Relaxed surfaces of HfMgN2 (I41/amd)

Miller indices refer to the conventional cell with roughly a = 4.5 Å, c = 9.1 Å. A slab's termination, or an adsorbate's site, needn't be the most stable one. Unless it was free, the lattice is the bulk crystal's, which may come from another functional.

A (100) slab (10 Hf, 10 Mg and 20 N atoms), relaxed in r2SCAN:
40
Lattice="4.4153 0 0 0 9.1299 0 0 0 23.8305" pbc="T T F"
N 2.208 0.092 7.477
N 0 2.191 7.477
Mg 0 4.585 7.505
Mg 2.208 6.828 7.505
Hf 2.208 2.31 7.592
N 2.208 4.453 7.551
N 0 6.959 7.551
Hf 0 9.103 7.592
Mg 0 2.3 9.709
N 2.208 2.345 9.681
Hf 2.208 4.598 9.691
N 0 4.662 9.74
Hf 0 6.815 9.691
N 2.208 6.751 9.74
N 0 9.067 9.681
Mg 2.208 9.113 9.709
N 2.208 0.085 11.915
N 0 2.197 11.915
Hf 2.208 2.294 11.915
N 2.208 4.432 11.915
Mg 0 4.554 11.915
Mg 2.208 6.859 11.915
N 0 6.98 11.915
Hf 0 9.119 11.915
Mg 0 2.3 14.122
N 2.208 2.345 14.15
Hf 2.208 4.598 14.14
N 0 4.662 14.091
Hf 0 6.815 14.14
N 2.208 6.751 14.091
N 0 9.067 14.15
Mg 2.208 9.113 14.122
Hf 2.208 2.31 16.239
Hf 0 9.103 16.239
N 2.208 4.453 16.279
Mg 0 4.585 16.325
Mg 2.208 6.828 16.325
N 0 6.959 16.279
N 2.208 0.092 16.354
N 0 2.191 16.354

A (001) slab (6 Hf, 6 Mg and 12 N atoms), relaxed in r2SCAN:
24
Lattice="4.4153 0 0 0 4.4153 0 0 0 26.5954" pbc="T T F"
N 0 0 7.473
Mg 2.208 0 7.603
Hf 0 2.208 7.621
N 2.208 2.208 7.706
N 0 2.208 9.71
Mg 0 0 9.815
Hf 2.208 2.208 9.855
N 2.208 0 9.975
Hf 2.208 0 12.144
N 2.208 2.208 12.061
N 0 0 12.243
Mg 0 2.208 12.184
N 2.208 0 14.352
Mg 2.208 2.208 14.411
Hf 0 0 14.452
N 0 2.208 14.535
N 0 0 16.621
Hf 0 2.208 16.74
Mg 2.208 0 16.78
N 2.208 2.208 16.885
N 0 2.208 18.89
Mg 0 0 18.993
Hf 2.208 2.208 18.975
N 2.208 0 19.123

A (301) slab (16 Hf, 16 Mg and 32 N atoms), relaxed in r2SCAN:
64
Lattice="4.4153 0 0 -2.2076 13.8716 0 0 0 26.2607" pbc="T T F"
N 0 7.081 7.502
Mg 2.208 7.133 7.5
N 2.208 9.235 7.859
Hf 0 9.114 7.978
N 0 11.304 8.21
Hf 2.208 11.381 8.336
Mg 0 13.584 8.629
N 2.208 13.475 8.657
Mg 0 1.846 8.991
N 2.208 1.967 9.046
N 0 4.172 9.319
Hf 2.208 4.017 9.423
Hf 0 6.312 9.439
N 2.208 6.27 9.522
N 0 8.628 9.99
Mg 2.208 8.685 10.033
Mg 0 10.965 10.431
N 2.208 11.012 10.393
Hf 2.208 13.216 10.799
N 0 13.263 10.851
N 0 1.448 11.184
Hf 2.208 1.51 11.171
N 2.208 3.754 11.471
Mg 0 3.871 11.525
Mg 2.208 6.08 11.807
N 0 6.137 11.863
Hf 0 8.253 12.178
N 2.208 8.374 12.188
N 0 10.46 12.563
Hf 2.208 10.537 12.569
Mg 0 12.748 12.941
N 2.208 12.658 12.923
Mg 0 1.268 13.32
N 2.208 1.359 13.338
Hf 2.208 3.48 13.691
N 0 3.557 13.697
N 2.208 5.643 14.072
Hf 0 5.764 14.083
N 0 7.88 14.397
Mg 2.208 7.937 14.454
Mg 0 10.146 14.735
N 2.208 10.263 14.79
Hf 2.208 12.506 15.089
N 0 12.569 15.077
N 0 0.754 15.41
Hf 2.208 0.801 15.462
Mg 0 3.052 15.829
N 2.208 3.005 15.868
Mg 2.208 5.332 16.227
N 0 5.389 16.271
N 2.208 7.747 16.738
Hf 0 7.705 16.822
Hf 2.208 10 16.838
N 0 9.845 16.942
N 2.208 12.05 17.214
Mg 0 12.171 17.27
Mg 0 0.433 17.632
N 2.208 0.542 17.604
Hf 2.208 2.636 17.925
N 0 2.713 18.051
Hf 0 4.903 18.282
N 2.208 4.782 18.402
N 0 6.936 18.759
Mg 2.208 6.884 18.761

A (101) slab (6 Hf, 6 Mg and 12 N atoms), relaxed in r2SCAN:
24
Lattice="4.4153 0 0 -2.2076 5.0707 0 0 0 25.9309" pbc="T T F"
Mg 0 1.333 7.65
N 2.208 1.291 7.619
Hf 2.208 3.065 8.644
N 0 3.204 8.59
N 0 0.062 9.399
Hf 2.208 0.093 9.36
N 2.208 2.137 10.464
Mg 0 2.205 10.542
N 0 4.33 11.519
Mg 2.208 4.278 11.485
Hf 2.208 1.205 12.465
N 0 1.303 12.493
N 2.208 3.205 13.438
Hf 0 3.302 13.465
Mg 0 0.229 14.446
N 2.208 0.177 14.412
Mg 2.208 2.302 15.389
N 0 2.37 15.467
N 2.208 4.446 16.532
Hf 0 4.414 16.571
N 2.208 1.304 17.341
Hf 0 1.442 17.287
N 0 3.217 18.312
Mg 2.208 3.174 18.281

A (105) slab (14 Hf, 14 Mg and 28 N atoms), relaxed in r2SCAN:
56
Lattice="4.4153 0 0 -2.2076 11.9449 0 0 0 26.3897" pbc="T T F"
N 0 2.512 7.65
Mg 2.208 2.418 7.662
Hf 0 7.354 8.01
N 2.208 7.509 7.967
N 2.208 0.469 8.34
Hf 0 0.584 8.448
N 0 5.581 8.82
Mg 2.208 5.6 8.946
Mg 0 10.612 9.325
N 2.208 10.542 9.375
Hf 0 3.53 9.455
N 2.208 3.554 9.62
N 0 8.431 9.754
Hf 2.208 8.525 9.899
N 0 1.407 10.382
Mg 2.208 1.45 10.489
Mg 0 6.378 10.917
N 2.208 6.442 10.946
N 0 11.378 11.436
Hf 2.208 11.358 11.356
N 0 4.311 11.628
Hf 2.208 4.333 11.709
N 2.208 9.273 12.029
Mg 0 9.342 12.179
Mg 0 2.348 12.555
N 2.208 2.358 12.645
Hf 2.208 7.273 12.909
N 0 7.311 13.003
N 0 0.244 13.387
Hf 2.208 0.282 13.48
N 2.208 5.197 13.745
Mg 0 5.207 13.835
Mg 2.208 10.158 14.211
N 0 10.227 14.361
Hf 2.208 3.222 14.681
N 0 3.244 14.762
Hf 0 8.142 15.034
N 2.208 8.122 14.954
N 2.208 1.113 15.444
Mg 0 1.177 15.472
Mg 2.208 6.105 15.901
N 0 6.148 16.008
Hf 0 10.975 16.491
N 2.208 11.069 16.635
N 2.208 4.001 16.77
Hf 0 4.025 16.935
N 0 8.958 17.015
Mg 2.208 8.888 17.064
Mg 2.208 1.955 17.443
N 0 1.974 17.57
Hf 0 6.971 17.942
N 2.208 7.086 18.05
N 2.208 0.046 18.423
Hf 0 0.201 18.38
N 0 5.043 18.74
Mg 2.208 5.137 18.728

A (102) slab (14 Hf, 14 Mg and 28 N atoms), relaxed in r2SCAN:
56
Lattice="4.4153 0 0 0 12.7017 0 0 0 26.1078" pbc="T T F"
N 0 1.654 7.557
Hf 2.208 1.531 7.661
N 0 5.061 7.652
Mg 2.208 5.098 7.689
N 2.208 3.228 8.796
Hf 0 3.359 8.886
N 2.208 0.3 9.163
Hf 0 6.419 9.202
N 2.208 6.549 9.211
N 2.208 9.834 9.238
Mg 0 0.375 9.279
Mg 0 9.845 9.297
Hf 2.208 8.241 10.548
N 0 4.946 10.6
N 0 8.151 10.559
Hf 2.208 11.399 10.594
Mg 2.208 1.883 10.724
N 0 1.96 10.721
N 0 11.478 10.688
Mg 2.208 5.103 10.812
N 2.208 0.273 12.244
Hf 0 3.47 12.221
N 2.208 9.798 12.215
Hf 0 0.303 12.344
N 2.208 3.561 12.294
Mg 0 6.726 12.308
N 2.208 6.716 12.336
Mg 0 9.877 12.297
N 0 1.91 13.772
Mg 2.208 1.9 13.799
N 0 5.065 13.814
Hf 2.208 8.324 13.764
Mg 2.208 11.451 13.811
Hf 2.208 5.157 13.887
N 0 8.354 13.863
N 0 11.53 13.893
Mg 0 3.524 15.295
Mg 0 6.744 15.384
N 2.208 6.666 15.387
N 2.208 9.85 15.42
N 2.208 0.476 15.549
N 2.208 3.68 15.508
Hf 0 9.929 15.514
Hf 0 0.386 15.56
Mg 2.208 8.251 16.828
Mg 2.208 11.483 16.81
N 0 2.077 16.897
Hf 2.208 2.207 16.906
N 0 8.326 16.944
N 0 11.494 16.87
Hf 2.208 5.268 17.222
N 0 5.399 17.312
Mg 0 3.528 18.419
Hf 0 7.096 18.447
N 2.208 3.565 18.456
N 2.208 6.972 18.551
